Relaxed surfaces of Ni5Zn2Si (Cmmm)

Miller indices refer to the conventional cell with roughly a = 7.5 Å, b = 6.5 Å, c = 3.7 Å. A slab's termination, or an adsorbate's site, needn't be the most stable one. Unless it was free, the lattice is the bulk crystal's, which may come from another functional.

A (221) slab (20 Ni, 4 Si and 8 Zn atoms), relaxed in r2SCAN:
32
Lattice="4.9123 0 0 0.7578 8.8608 0 0 0 20.3564" pbc="T T F"
Zn 3.731 4.006 6.847
Si 2.108 1.682 7.138
Zn 1.345 8.286 7.072
Ni 4.596 1.721 7.181
Ni 5.023 6.166 7.199
Ni 3.814 8.463 7.16
Ni 1.24 3.834 7.306
Ni 2.541 6.092 7.318
Ni 3 2.744 9
Ni 4.493 4.836 9.098
Zn 3.703 7.148 9.144
Ni 1.678 0.421 9.156
Ni 4.162 0.434 9.176
Si 2.062 4.844 9.173
Zn 0.519 2.569 9.307
Ni 1.211 7.033 9.289
Zn 2.878 1.417 11.05
Ni 2.944 5.814 11.068
Ni 1.718 3.565 11.2
Ni 4.147 3.552 11.181
Zn 5.363 5.699 11.212
Si 2.093 8.003 11.184
Ni 4.574 8.011 11.259
Ni 0.397 1.242 11.356
Ni 1.614 6.755 13.038
Ni 2.157 0.152 13.051
Si 1.288 2.304 13.219
Ni 3.713 2.265 13.176
Ni 5.253 4.384 13.197
Ni 4.044 6.681 13.157
Zn 2.809 4.561 13.285
Zn 5.335 8.841 13.509

A (221) slab with H added as an adsorbate (1 H, 40 Ni, 8 Si and 16 Zn atoms), relaxed in r2SCAN with the first 32 atoms held:
65
Lattice="-4.1545 8.8608 0 -9.8246 0 0 0 0 20.3564" pbc="T T F"
Zn -11.006 4.006 5.597
Zn -6.093 4.006 5.597
Zn -13.392 8.286 5.822
Zn -8.479 8.286 5.822
Ni -10.141 1.721 5.931
Si -7.716 1.682 5.888
Ni -5.229 1.721 5.931
Si -2.804 1.682 5.888
Ni -9.714 6.166 5.949
Ni -4.801 6.166 5.949
Ni -10.923 8.463 5.91
Ni -6.01 8.463 5.91
Ni -8.585 3.834 6.056
Ni -3.672 3.834 6.056
Ni -12.196 6.092 6.068
Ni -7.284 6.092 6.068
Ni -6.825 2.744 7.75
Ni -1.913 2.744 7.75
Ni -10.244 4.836 7.848
Ni -5.331 4.836 7.848
Ni -8.146 0.421 7.906
Ni -5.663 0.434 7.926
Ni -3.234 0.421 7.906
Ni -0.75 0.434 7.926
Si -7.763 4.844 7.923
Si -2.851 4.844 7.923
Zn -11.033 7.148 7.894
Zn -6.121 7.148 7.894
Ni -8.614 7.033 8.039
Ni -3.702 7.033 8.039
Zn -9.305 2.569 8.057
Zn -4.393 2.569 8.057
Zn -6.952 1.414 9.797
Zn -2.039 1.418 9.796
Ni -11.796 5.816 9.822
Ni -6.881 5.812 9.819
Ni -10.591 3.552 9.93
Ni -8.102 3.563 9.949
Ni -5.673 3.554 9.939
Si -12.66 7.989 9.948
Si -7.73 8.002 9.929
Ni -3.196 3.566 9.954
Zn -9.374 5.696 9.958
Zn -4.462 5.701 9.962
Ni -10.165 8.01 10.007
Ni -5.27 8.01 10.012
Ni -9.431 1.236 10.104
Ni -4.52 1.241 10.1
Ni -7.665 0.143 11.797
Ni -2.761 0.153 11.792
Ni -3.295 6.722 11.84
Ni -8.206 6.76 11.776
Ni -6.112 2.259 11.922
Ni -1.198 2.258 11.921
Ni -9.473 4.383 11.947
Ni -10.681 6.686 11.906
Si -8.539 2.297 11.968
Si -3.636 2.309 11.964
Ni -4.553 4.414 11.985
Zn -11.905 4.548 12.031
Zn -7.009 4.556 12.03
Ni -5.777 6.675 11.968
Zn -9.399 8.841 12.261
Zn -4.491 8.839 12.254
H -4.508 5.928 12.774

A (221) slab with H added as an adsorbate (1 H, 40 Ni, 8 Si and 16 Zn atoms), relaxed in r2SCAN with the first 32 atoms held:
65
Lattice="-4.1545 8.8608 0 -9.8246 0 0 0 0 20.3564" pbc="T T F"
Zn -11.006 4.006 5.597
Zn -6.093 4.006 5.597
Zn -13.392 8.286 5.822
Zn -8.479 8.286 5.822
Ni -10.141 1.721 5.931
Si -7.716 1.682 5.888
Ni -5.229 1.721 5.931
Si -2.804 1.682 5.888
Ni -9.714 6.166 5.949
Ni -4.801 6.166 5.949
Ni -10.923 8.463 5.91
Ni -6.01 8.463 5.91
Ni -8.585 3.834 6.056
Ni -3.672 3.834 6.056
Ni -12.196 6.092 6.068
Ni -7.284 6.092 6.068
Ni -6.825 2.744 7.75
Ni -1.913 2.744 7.75
Ni -10.244 4.836 7.848
Ni -5.331 4.836 7.848
Ni -8.146 0.421 7.906
Ni -5.663 0.434 7.926
Ni -3.234 0.421 7.906
Ni -0.75 0.434 7.926
Si -7.763 4.844 7.923
Si -2.851 4.844 7.923
Zn -11.033 7.148 7.894
Zn -6.121 7.148 7.894
Ni -8.614 7.033 8.039
Ni -3.702 7.033 8.039
Zn -9.305 2.569 8.057
Zn -4.393 2.569 8.057
Zn -6.949 1.415 9.798
Zn -2.044 1.408 9.809
Ni -11.795 5.809 9.815
Ni -6.889 5.82 9.815
Ni -10.596 3.551 9.929
Ni -5.683 3.556 9.928
Ni -3.197 3.565 9.948
Si -12.644 8 9.929
Si -7.735 8.009 9.921
Ni -8.108 3.565 9.952
Zn -9.374 5.701 9.964
Zn -4.471 5.703 9.964
Ni -10.158 8.008 10.016
Ni -5.255 8.008 10.004
Ni -9.433 1.242 10.102
Ni -4.515 1.242 10.116
Ni -2.785 0.139 11.844
Ni -7.685 0.156 11.798
Ni -8.239 6.775 11.818
Ni -3.31 6.754 11.78
Ni -6.13 2.281 11.922
Ni -1.212 2.267 11.925
Ni -9.499 4.39 11.944
Ni -4.583 4.392 11.941
Ni -10.717 6.677 11.903
Si -8.551 2.309 11.967
Si -3.634 2.313 11.972
Zn -11.941 4.562 12.037
Zn -7.026 4.573 12.035
Ni -5.77 6.688 11.967
Zn -5.29 0.001 12.265
Zn -4.489 8.852 12.251
H -7.038 7.521 12.713

A (221) slab with S added as an adsorbate (40 Ni, 1 S, 8 Si and 16 Zn atoms), relaxed in r2SCAN with the first 32 atoms held:
65
Lattice="-4.1545 8.8608 0 -9.8246 0 0 0 0 20.3564" pbc="T T F"
Zn -11.006 4.006 5.597
Zn -6.093 4.006 5.597
Zn -13.392 8.286 5.822
Zn -8.479 8.286 5.822
Ni -10.141 1.721 5.931
Si -7.716 1.682 5.888
Ni -5.229 1.721 5.931
Si -2.804 1.682 5.888
Ni -9.714 6.166 5.949
Ni -4.801 6.166 5.949
Ni -10.923 8.463 5.91
Ni -6.01 8.463 5.91
Ni -8.585 3.834 6.056
Ni -3.672 3.834 6.056
Ni -12.196 6.092 6.068
Ni -7.284 6.092 6.068
Ni -6.825 2.744 7.75
Ni -1.913 2.744 7.75
Ni -10.244 4.836 7.848
Ni -5.331 4.836 7.848
Ni -8.146 0.421 7.906
Ni -5.663 0.434 7.926
Ni -3.234 0.421 7.906
Ni -0.75 0.434 7.926
Si -7.763 4.844 7.923
Si -2.851 4.844 7.923
Zn -11.033 7.148 7.894
Zn -6.121 7.148 7.894
Ni -8.614 7.033 8.039
Ni -3.702 7.033 8.039
Zn -9.305 2.569 8.057
Zn -4.393 2.569 8.057
Zn -6.955 1.422 9.797
Zn -2.043 1.42 9.793
Ni -11.793 5.819 9.809
Ni -6.896 5.833 9.827
Ni -10.588 3.562 9.946
Ni -5.692 3.559 9.922
Ni -3.195 3.572 9.943
Si -12.637 8.006 9.922
Si -7.746 8.002 9.935
Ni -8.121 3.57 9.952
Zn -9.378 5.705 10.015
Zn -4.469 5.699 9.954
Ni -10.198 8.008 10.014
Ni -5.247 8.017 10.006
Ni -9.434 1.247 10.103
Ni -4.52 1.239 10.103
Ni -2.748 0.149 11.791
Ni -7.687 0.155 11.799
Ni -3.317 6.771 11.77
Ni -6.107 2.265 11.917
Ni -1.217 2.259 11.917
Ni -4.568 4.383 11.943
Ni -8.17 6.737 11.901
Ni -5.759 6.694 11.905
Si -8.53 2.297 11.969
Si -3.63 2.302 11.974
Zn -6.986 4.541 12.019
Zn -11.95 4.56 12.009
Ni -10.752 6.724 12.019
Ni -9.485 4.358 12.054
Zn -5.246 0.009 12.24
Zn -4.49 8.852 12.269
S -9.411 5.969 13.487

A (221) slab with S added as an adsorbate (40 Ni, 1 S, 8 Si and 16 Zn atoms), relaxed in r2SCAN with the first 32 atoms held:
65
Lattice="-4.1545 8.8608 0 -9.8246 0 0 0 0 20.3564" pbc="T T F"
Zn -11.006 4.006 5.597
Zn -6.093 4.006 5.597
Zn -13.392 8.286 5.822
Zn -8.479 8.286 5.822
Ni -10.141 1.721 5.931
Si -7.716 1.682 5.888
Ni -5.229 1.721 5.931
Si -2.804 1.682 5.888
Ni -9.714 6.166 5.949
Ni -4.801 6.166 5.949
Ni -10.923 8.463 5.91
Ni -6.01 8.463 5.91
Ni -8.585 3.834 6.056
Ni -3.672 3.834 6.056
Ni -12.196 6.092 6.068
Ni -7.284 6.092 6.068
Ni -6.825 2.744 7.75
Ni -1.913 2.744 7.75
Ni -10.244 4.836 7.848
Ni -5.331 4.836 7.848
Ni -8.146 0.421 7.906
Ni -5.663 0.434 7.926
Ni -3.234 0.421 7.906
Ni -0.75 0.434 7.926
Si -7.763 4.844 7.923
Si -2.851 4.844 7.923
Zn -11.033 7.148 7.894
Zn -6.121 7.148 7.894
Ni -8.614 7.033 8.039
Ni -3.702 7.033 8.039
Zn -9.305 2.569 8.057
Zn -4.393 2.569 8.057
Zn -6.947 1.413 9.796
Zn -2.043 1.41 9.811
Ni -11.793 5.809 9.814
Ni -6.897 5.835 9.829
Ni -10.597 3.552 9.927
Ni -8.106 3.566 9.948
Ni -5.682 3.556 9.929
Ni -3.197 3.57 9.949
Si -12.643 8.004 9.922
Si -7.738 8.011 9.931
Zn -9.376 5.697 9.964
Zn -4.467 5.701 9.954
Ni -10.15 8.005 10.014
Ni -5.278 7.998 10.016
Ni -9.436 1.239 10.101
Ni -4.505 1.238 10.118
Ni -7.69 0.156 11.796
Ni -3.287 6.748 11.771
Ni -2.794 0.177 11.893
Ni -6.124 2.269 11.923
Ni -1.2 2.275 11.924
Ni -9.502 4.385 11.946
Ni -10.716 6.662 11.905
Ni -8.253 6.744 11.865
Si -8.55 2.307 11.972
Si -3.656 2.34 11.966
Ni -4.571 4.409 11.95
Zn -7.022 4.536 12.018
Zn -11.937 4.555 12.044
Ni -5.703 6.646 12.019
Zn -4.463 8.858 12.235
Zn -9.475 8.858 12.263
S -7.021 7.485 13.443

A (221) slab (40 Ni, 8 Si and 16 Zn atoms), relaxed in HSE06+D4 with the first 32 atoms held:
64
Lattice="-4.1545 8.8608 0 -9.8246 0 0 0 0 20.3564" pbc="T T F"
Zn -11.006 4.006 5.597
Zn -6.093 4.006 5.597
Zn -13.392 8.286 5.822
Zn -8.479 8.286 5.822
Ni -10.141 1.721 5.931
Si -7.716 1.682 5.888
Ni -5.229 1.721 5.931
Si -2.804 1.682 5.888
Ni -9.714 6.166 5.949
Ni -4.801 6.166 5.949
Ni -10.923 8.463 5.91
Ni -6.01 8.463 5.91
Ni -8.585 3.834 6.056
Ni -3.672 3.834 6.056
Ni -12.196 6.092 6.068
Ni -7.284 6.092 6.068
Ni -6.825 2.744 7.75
Ni -1.913 2.744 7.75
Ni -10.244 4.836 7.848
Ni -5.331 4.836 7.848
Ni -8.146 0.421 7.906
Ni -5.663 0.434 7.926
Ni -3.234 0.421 7.906
Ni -0.75 0.434 7.926
Si -7.763 4.844 7.923
Si -2.851 4.844 7.923
Zn -11.033 7.148 7.894
Zn -6.121 7.148 7.894
Ni -8.614 7.033 8.039
Ni -3.702 7.033 8.039
Zn -9.305 2.569 8.057
Zn -4.393 2.569 8.057
Zn -6.935 1.412 9.774
Zn -2.023 1.412 9.774
Ni -11.798 5.812 9.791
Ni -6.885 5.812 9.791
Ni -10.587 3.542 9.915
Ni -5.675 3.542 9.915
Ni -8.1 3.564 9.908
Ni -3.188 3.564 9.908
Si -12.671 7.993 9.905
Si -7.759 7.993 9.905
Zn -9.387 5.685 9.955
Zn -4.475 5.685 9.955
Ni -10.155 8.004 9.997
Ni -5.243 8.004 9.997
Ni -9.42 1.233 10.073
Ni -4.507 1.233 10.073
Ni -8.188 6.748 11.746
Ni -3.276 6.748 11.746
Ni -7.675 0.128 11.75
Ni -2.763 0.128 11.75
Ni -6.111 2.23 11.909
Ni -1.199 2.23 11.909
Si -8.501 2.268 11.888
Si -3.588 2.268 11.888
Ni -9.427 4.323 11.932
Ni -4.515 4.323 11.932
Ni -10.678 6.658 11.884
Ni -5.766 6.658 11.884
Zn -11.884 4.539 11.978
Zn -6.972 4.539 11.978
Zn -9.408 8.83 12.239
Zn -4.496 8.83 12.239

A (221) slab with H added as an adsorbate (1 H, 40 Ni, 8 Si and 16 Zn atoms), relaxed in HSE06+D4 with the first 32 atoms held:
65
Lattice="-4.1545 8.8608 0 -9.8246 0 0 0 0 20.3564" pbc="T T F"
Zn -11.006 4.006 5.597
Zn -6.093 4.006 5.597
Zn -13.392 8.286 5.822
Zn -8.479 8.286 5.822
Ni -10.141 1.721 5.931
Si -7.716 1.682 5.888
Ni -5.229 1.721 5.931
Si -2.804 1.682 5.888
Ni -9.714 6.166 5.949
Ni -4.801 6.166 5.949
Ni -10.923 8.463 5.91
Ni -6.01 8.463 5.91
Ni -8.585 3.834 6.056
Ni -3.672 3.834 6.056
Ni -12.196 6.092 6.068
Ni -7.284 6.092 6.068
Ni -6.825 2.744 7.75
Ni -1.913 2.744 7.75
Ni -10.244 4.836 7.848
Ni -5.331 4.836 7.848
Ni -8.146 0.421 7.906
Ni -5.663 0.434 7.926
Ni -3.234 0.421 7.906
Ni -0.75 0.434 7.926
Si -7.763 4.844 7.923
Si -2.851 4.844 7.923
Zn -11.033 7.148 7.894
Zn -6.121 7.148 7.894
Ni -8.614 7.033 8.039
Ni -3.702 7.033 8.039
Zn -9.305 2.569 8.057
Zn -4.393 2.569 8.057
Zn -6.944 1.411 9.772
Zn -2.028 1.421 9.772
Ni -11.802 5.82 9.789
Ni -6.896 5.809 9.786
Ni -10.589 3.546 9.915
Ni -5.665 3.542 9.922
Ni -8.096 3.566 9.912
Ni -3.191 3.57 9.903
Si -12.692 7.981 9.918
Si -7.745 7.993 9.906
Zn -9.392 5.684 9.955
Zn -4.482 5.695 9.955
Ni -10.158 8.004 9.993
Ni -5.285 8.01 9.996
Ni -9.429 1.222 10.077
Ni -4.515 1.231 10.064
Ni -7.677 0.118 11.746
Ni -2.777 0.148 11.742
Ni -8.176 6.763 11.73
Ni -3.278 6.706 11.799
Ni -6.112 2.227 11.904
Ni -1.188 2.224 11.907
Si -8.505 2.262 11.887
Si -3.611 2.294 11.874
Ni -9.41 4.323 11.937
Ni -5.75 6.645 11.946
Ni -10.668 6.672 11.884
Ni -4.485 4.389 11.968
Zn -11.865 4.528 11.971
Zn -6.947 4.539 11.977
Zn -9.406 8.837 12.237
Zn -4.509 8.806 12.243
H -4.491 5.925 12.727

A (221) slab with S added as an adsorbate (40 Ni, 1 S, 8 Si and 16 Zn atoms), relaxed in HSE06+D4 with the first 32 atoms held:
65
Lattice="-4.1545 8.8608 0 -9.8246 0 0 0 0 20.3564" pbc="T T F"
Zn -11.006 4.006 5.597
Zn -6.093 4.006 5.597
Zn -13.392 8.286 5.822
Zn -8.479 8.286 5.822
Ni -10.141 1.721 5.931
Si -7.716 1.682 5.888
Ni -5.229 1.721 5.931
Si -2.804 1.682 5.888
Ni -9.714 6.166 5.949
Ni -4.801 6.166 5.949
Ni -10.923 8.463 5.91
Ni -6.01 8.463 5.91
Ni -8.585 3.834 6.056
Ni -3.672 3.834 6.056
Ni -12.196 6.092 6.068
Ni -7.284 6.092 6.068
Ni -6.825 2.744 7.75
Ni -1.913 2.744 7.75
Ni -10.244 4.836 7.848
Ni -5.331 4.836 7.848
Ni -8.146 0.421 7.906
Ni -5.663 0.434 7.926
Ni -3.234 0.421 7.906
Ni -0.75 0.434 7.926
Si -7.763 4.844 7.923
Si -2.851 4.844 7.923
Zn -11.033 7.148 7.894
Zn -6.121 7.148 7.894
Ni -8.614 7.033 8.039
Ni -3.702 7.033 8.039
Zn -9.305 2.569 8.057
Zn -4.393 2.569 8.057
Zn -6.941 1.419 9.774
Zn -2.031 1.418 9.771
Ni -11.806 5.818 9.779
Ni -6.899 5.832 9.794
Ni -10.572 3.551 9.928
Ni -8.113 3.567 9.9
Ni -5.687 3.555 9.911
Ni -3.18 3.58 9.911
Si -12.645 7.997 9.9
Si -7.757 7.989 9.908
Zn -9.392 5.691 9.99
Zn -4.485 5.689 9.954
Ni -10.195 8.001 10.001
Ni -5.242 8.012 9.991
Ni -9.43 1.234 10.068
Ni -4.514 1.218 10.077
Ni -2.77 0.135 11.747
Ni -3.305 6.782 11.732
Ni -7.705 0.158 11.754
Ni -6.118 2.244 11.899
Ni -1.231 2.243 11.902
Si -8.512 2.294 11.88
Si -3.615 2.28 11.893
Ni -4.524 4.335 11.938
Ni -8.198 6.724 11.855
Ni -5.772 6.694 11.885
Ni -9.436 4.339 12.022
Zn -6.968 4.534 11.978
Zn -11.903 4.558 11.98
Ni -10.745 6.727 12.003
Zn -9.418 8.859 12.241
Zn -4.506 8.859 12.247
S -9.424 5.943 13.43
